Relaxed structures: R-3 MgPdF6(0001) on Fd-3m Si(111)

4 cells of MgPdF6(0001) on 7 of Si(111), with [11-20] along [2-31]; the film is strained by +4.5% and +4.5% in the plane and −4.5% along its normal. The learned potential PET-MAD placed the film on the substrate, for up to three pairs of terminations. DFT then relaxed up to 6 Å on each side of the interface, with the rest of the substrate held and the rest of the film rigid, and the same atoms of each slab alone.

The interface (96 F, 7 H, 16 Mg, 16 Pd and 112 Si atoms), relaxed in r2SCAN+rVV10:
247
Lattice="-1.9202 9.9774 0 -7.6806 -6.6516 0 0 0 56" pbc="T T F"
H -5.749 -3.32 7.101
H -7.669 0.006 7.101
H -3.829 0.006 7.101
H -9.589 3.332 7.101
H -5.749 3.332 7.101
H -1.909 3.332 7.101
H -3.829 6.657 7.101
Si -5.752 -3.322 8.595
Si -7.672 0.004 8.595
Si -3.832 0.004 8.595
Si -9.592 3.33 8.595
Si -5.752 3.33 8.595
Si -1.911 3.33 8.595
Si -3.832 6.655 8.595
Si -7.673 -2.215 9.351
Si -3.833 -2.215 9.351
Si -5.753 1.111 9.351
Si -1.913 1.111 9.351
Si -7.673 4.437 9.351
Si -3.833 4.437 9.351
Si -1.912 7.763 9.351
Si -7.671 -2.214 11.7
Si -3.831 -2.214 11.7
Si -5.751 1.112 11.7
Si -1.911 1.112 11.7
Si -7.671 4.438 11.7
Si -3.831 4.438 11.7
Si -1.911 7.764 11.7
Si -7.671 -4.431 12.479
Si -5.751 -1.106 12.479
Si -1.911 -1.106 12.479
Si -7.671 2.22 12.479
Si -3.831 2.22 12.479
Si -5.751 5.546 12.479
Si -1.91 5.546 12.479
Si -7.681 -4.434 14.826
Si -5.76 -1.109 14.826
Si -1.92 -1.109 14.826
Si -7.681 2.217 14.826
Si -3.84 2.217 14.826
Si -5.76 5.543 14.826
Si -1.92 5.543 14.826
Si -5.76 -3.326 15.61
Si -7.681 0 15.61
Si -3.84 0 15.61
Si 0 0 15.61
Si -5.76 3.326 15.61
Si -1.92 3.326 15.61
Si -3.84 6.652 15.61
Si -5.76 -3.326 17.962
Si -7.681 0 17.962
Si -3.84 0 17.962
Si 0 0 17.962
Si -5.76 3.326 17.962
Si -1.92 3.326 17.962
Si -3.84 6.652 17.962
Si -7.681 -2.217 18.745
Si -3.84 -2.217 18.745
Si -5.76 1.109 18.745
Si -1.92 1.109 18.745
Si -7.681 4.434 18.745
Si -3.84 4.434 18.745
Si -1.92 7.76 18.745
Si -7.681 -2.217 21.097
Si -3.84 -2.217 21.097
Si -5.76 1.109 21.097
Si -1.92 1.109 21.097
Si -7.681 4.434 21.097
Si -3.84 4.434 21.097
Si -1.92 7.76 21.097
Si -7.681 -4.434 21.881
Si -5.76 -1.109 21.881
Si -1.92 -1.109 21.881
Si -7.681 2.217 21.881
Si -3.84 2.217 21.881
Si -5.76 5.543 21.881
Si -1.92 5.543 21.881
Si -7.681 -4.434 24.233
Si -5.76 -1.109 24.233
Si -1.92 -1.109 24.233
Si -7.681 2.217 24.233
Si -3.84 2.217 24.233
Si -5.76 5.543 24.233
Si -1.92 5.543 24.233
Si -5.76 -3.326 25.017
Si -7.681 0 25.017
Si -3.84 0 25.017
Si 0 0 25.017
Si -5.76 3.326 25.017
Si -1.92 3.326 25.017
Si -3.84 6.652 25.017
Si -1.949 3.31 27.305
Si -5.761 -3.346 27.397
Si -7.685 0.012 27.366
Si -3.846 0.002 27.38
Si -9.579 3.335 27.392
Si -5.808 3.358 27.394
Si -3.844 6.692 27.368
Si -7.725 -2.244 28.068
Si -1.908 1.121 28.145
Si -3.846 4.456 28.069
Si -3.852 -2.205 28.212
Si -5.759 1.134 28.15
Si -1.907 7.77 28.182
Si -7.702 4.449 28.345
Si -7.84 -2.629 30.345
Si -3.725 4.417 30.383
Si -5.61 0.962 30.477
Si -1.589 1.359 30.456
Si -1.624 7.799 30.509
Si -3.727 -2.138 30.591
Si -7.455 4.37 30.801
Si -5.923 -1.331 31.079
Si -1.659 -1.009 31.238
Si -3.635 2.206 31.157
Si -1.805 5.508 31.179
Si -5.478 5.603 31.309
Si -7.223 2.16 31.701
F -6.624 -1.026 32.502
Si -6.686 -4.974 32.735
F -1.823 -1.224 32.831
F -3.435 2.51 32.786
F -1.901 5.471 32.781
F -5.998 2.62 32.888
F -5.054 5.608 32.923
F -7.233 -3.519 32.994
F -8.118 1.645 32.952
F -0.2 0.714 33.116
F -4.516 0.323 33.3
F -4.68 -2.467 33.626
F -7.432 4.68 33.735
Mg -4.678 1.993 34.358
Pd -5.395 -0.854 34.618
Mg -5.271 6.683 34.752
F -5.966 0.928 35.445
F -4.623 3.642 35.423
F -1.273 -0.345 35.488
Pd -1.455 1.711 35.542
F -3.499 6.252 35.46
Pd -2.078 7.891 35.481
F -7.239 -4.567 35.565
F -3.349 1.212 35.566
F -1.888 3.624 35.618
F -8.474 -0.178 35.737
F -8.17 2.406 35.669
F -3.342 -1.75 35.807
F -6.56 5.753 35.828
F -6.359 -1.944 35.894
Pd -6.361 3.875 36.662
Mg -3.201 4.521 36.736
Mg -6.248 -3.57 36.881
Mg -7.34 0.983 36.886
Mg -2.552 -0.553 37.044
F -5.958 2.189 37.791
F -3.29 2.874 37.898
F -7.946 4.491 37.876
F -4.833 5.225 37.892
F -7.799 -3.138 38.004
F -4.908 -2.779 38.049
F -4.041 0.168 37.986
F -1.084 0.466 37.967
F -2.009 5.482 37.979
F -6.993 -0.496 38.073
F -8.749 1.789 38.061
F -4.09 7.811 38.078
Pd -8.18 -1.6 39.104
Pd -4.34 1.726 39.104
Pd -9.14 3.389 39.104
Pd -5.3 6.714 39.104
F -7.597 -5.052 40.188
F -6.662 -2.043 40.189
F -3.757 -1.727 40.188
F -8.557 -0.064 40.188
F -5.481 0.634 40.191
F -2.822 1.282 40.189
F -7.622 2.945 40.189
F -4.717 3.262 40.188
F -1.641 3.959 40.191
F -6.441 5.622 40.191
F -3.782 6.271 40.189
F -2.601 8.948 40.191
Mg -5.301 -1.046 41.258
Mg -1.46 2.28 41.258
Mg -6.261 3.943 41.258
Mg -2.42 7.269 41.258
F -7.778 -3.375 42.326
F -5.117 -2.725 42.325
F -6.845 -0.364 42.323
F -3.938 -0.049 42.326
F -1.276 0.601 42.325
F -8.738 1.614 42.326
F -6.077 2.264 42.325
F -3.004 2.962 42.323
F -7.805 4.625 42.323
F -4.898 4.94 42.326
F -2.236 5.59 42.325
F -3.964 7.951 42.323
Pd -6.26 -3.817 43.41
Pd -2.42 -0.492 43.41
Pd -7.22 1.171 43.41
Pd -3.38 4.497 43.41
F -7.401 -4.91 44.497
F -6.637 -2.281 44.494
F -3.561 -1.584 44.497
F -8.361 0.079 44.497
F -5.702 0.728 44.495
F -2.797 1.045 44.494
F -7.597 2.708 44.494
F -4.521 3.405 44.497
F -1.862 4.054 44.495
F -6.662 5.717 44.495
F -3.757 6.034 44.494
F -2.822 9.042 44.495
Mg -8.152 -1.6 45.526
Mg -9.112 3.389 45.526
Mg -4.377 1.727 45.555
Mg -5.337 6.715 45.555
F -7.987 -3.251 46.631
F -8.947 1.737 46.631
F -4.849 -2.559 46.669
F -6.879 -0.628 46.653
F -5.809 2.43 46.669
F -7.839 4.361 46.653
F -4.024 0.128 46.788
F -1.112 0.629 46.751
F -3.041 2.833 46.776
F -4.984 5.116 46.788
F -2.072 5.618 46.751
F -4.001 7.822 46.776
Pd -5.398 -1.041 47.808
Pd -1.353 2.299 47.796
Pd -6.358 3.947 47.808
Pd -2.313 7.288 47.796
Mg -2.464 -0.504 47.9
Mg -3.424 4.485 47.9
F -7.563 -4.784 48.812
F -6.488 -2.138 48.801
F -8.523 0.205 48.812
F -7.448 2.851 48.801
F -1.807 3.822 48.833
F -2.767 8.81 48.833
F -3.85 -1.395 48.898
F -5.798 0.426 48.868
F -2.442 1.171 48.899
F -4.81 3.594 48.898
F -6.759 5.415 48.868
F -3.402 6.159 48.899

The strained slab of R-3 MgPdF6(0001) alone (96 F, 16 Mg and 16 Pd atoms), relaxed in r2SCAN+rVV10:
128
Lattice="-1.9202 9.9774 0 -7.6806 -6.6516 0 0 0 28.8" pbc="T T F"
F -4.967 -2.618 6.845
F -4.32 0.021 6.76
F -0.969 0.775 6.817
F -5.927 2.37 6.845
F -2.891 2.625 6.773
F -5.28 5.01 6.76
F -1.928 5.764 6.816
F -3.851 7.613 6.773
F -7.905 -3.33 6.899
F -6.88 -0.654 6.887
F -8.865 1.659 6.899
F -7.84 4.334 6.887
Mg -4.289 1.711 7.727
Mg -5.248 6.699 7.727
Pd -5.396 -1.092 7.879
Pd -1.356 2.247 7.872
Pd -6.356 3.896 7.879
Pd -2.316 7.236 7.872
F -3.71 -1.63 8.88
F -5.639 0.573 8.912
F -2.745 1.083 8.87
F -4.67 3.359 8.88
F -6.599 5.561 8.913
F -3.705 6.072 8.87
F -7.571 -4.846 9.039
F -8.531 0.142 9.039
F -1.871 3.772 9.02
F -2.831 8.761 9.02
F -6.441 -2.177 9.059
F -7.401 2.812 9.059
Mg -6.298 -3.85 10.097
Mg -2.371 -0.52 10.056
Mg -7.258 1.139 10.098
Mg -3.331 4.469 10.056
F -3.925 0.169 11.149
F -4.886 5.158 11.149
F -7.791 -3.173 11.198
F -4.893 -2.885 11.155
F -7.035 -0.512 11.19
F -1.075 0.465 11.193
F -8.751 1.816 11.198
F -5.853 2.104 11.155
F -3.224 2.799 11.158
F -7.995 4.476 11.19
F -2.035 5.453 11.193
F -4.184 7.787 11.157
Pd -8.178 -1.631 12.255
Pd -4.337 1.694 12.255
Pd -9.138 3.357 12.255
Pd -5.297 6.683 12.255
F -7.595 -5.084 13.338
F -6.66 -2.075 13.34
F -3.754 -1.758 13.338
F -8.555 -0.095 13.338
F -5.478 0.602 13.342
F -2.82 1.251 13.34
F -7.62 2.914 13.34
F -4.715 3.231 13.338
F -1.638 3.928 13.342
F -6.439 5.591 13.342
F -3.779 6.24 13.34
F -2.598 8.917 13.342
Mg -5.298 -1.077 14.409
Mg -1.458 2.249 14.409
Mg -6.258 3.912 14.409
Mg -2.418 7.237 14.409
F -7.776 -3.406 15.477
F -5.114 -2.756 15.476
F -6.842 -0.395 15.473
F -3.935 -0.08 15.477
F -1.274 0.57 15.476
F -8.736 1.583 15.477
F -6.074 2.233 15.476
F -3.002 2.931 15.473
F -7.802 4.594 15.473
F -4.896 4.909 15.477
F -2.234 5.559 15.476
F -3.962 7.919 15.473
Pd -6.257 -3.848 16.561
Pd -2.417 -0.523 16.561
Pd -7.217 1.14 16.561
Pd -3.377 4.466 16.561
F -7.399 -4.941 17.648
F -6.635 -2.312 17.645
F -3.558 -1.615 17.648
F -8.359 0.048 17.648
F -5.7 0.697 17.646
F -2.794 1.014 17.645
F -7.595 2.677 17.645
F -4.518 3.374 17.648
F -1.859 4.022 17.646
F -6.66 5.685 17.646
F -3.754 6.002 17.645
F -2.82 9.011 17.646
Mg -8.149 -1.631 18.677
Mg -4.375 1.696 18.706
Mg -9.109 3.358 18.677
Mg -5.335 6.684 18.706
F -7.984 -3.283 19.782
F -4.847 -2.59 19.82
F -6.877 -0.659 19.803
F -8.944 1.706 19.782
F -5.807 2.399 19.82
F -7.837 4.33 19.803
F -4.021 0.096 19.939
F -1.11 0.598 19.902
F -3.038 2.802 19.927
F -4.981 5.085 19.939
F -2.07 5.587 19.902
F -3.998 7.791 19.927
Pd -1.35 2.268 20.947
Pd -2.31 7.257 20.947
Pd -5.395 -1.072 20.959
Pd -6.356 3.916 20.959
Mg -2.461 -0.535 21.05
Mg -3.421 4.454 21.05
F -7.56 -4.815 21.963
F -6.485 -2.169 21.951
F -3.847 -1.426 22.049
F -8.52 0.174 21.963
F -5.796 0.395 22.019
F -2.439 1.139 22.049
F -7.445 2.82 21.951
F -4.807 3.563 22.049
F -1.804 3.791 21.984
F -6.756 5.384 22.019
F -3.399 6.128 22.049
F -2.764 8.779 21.984
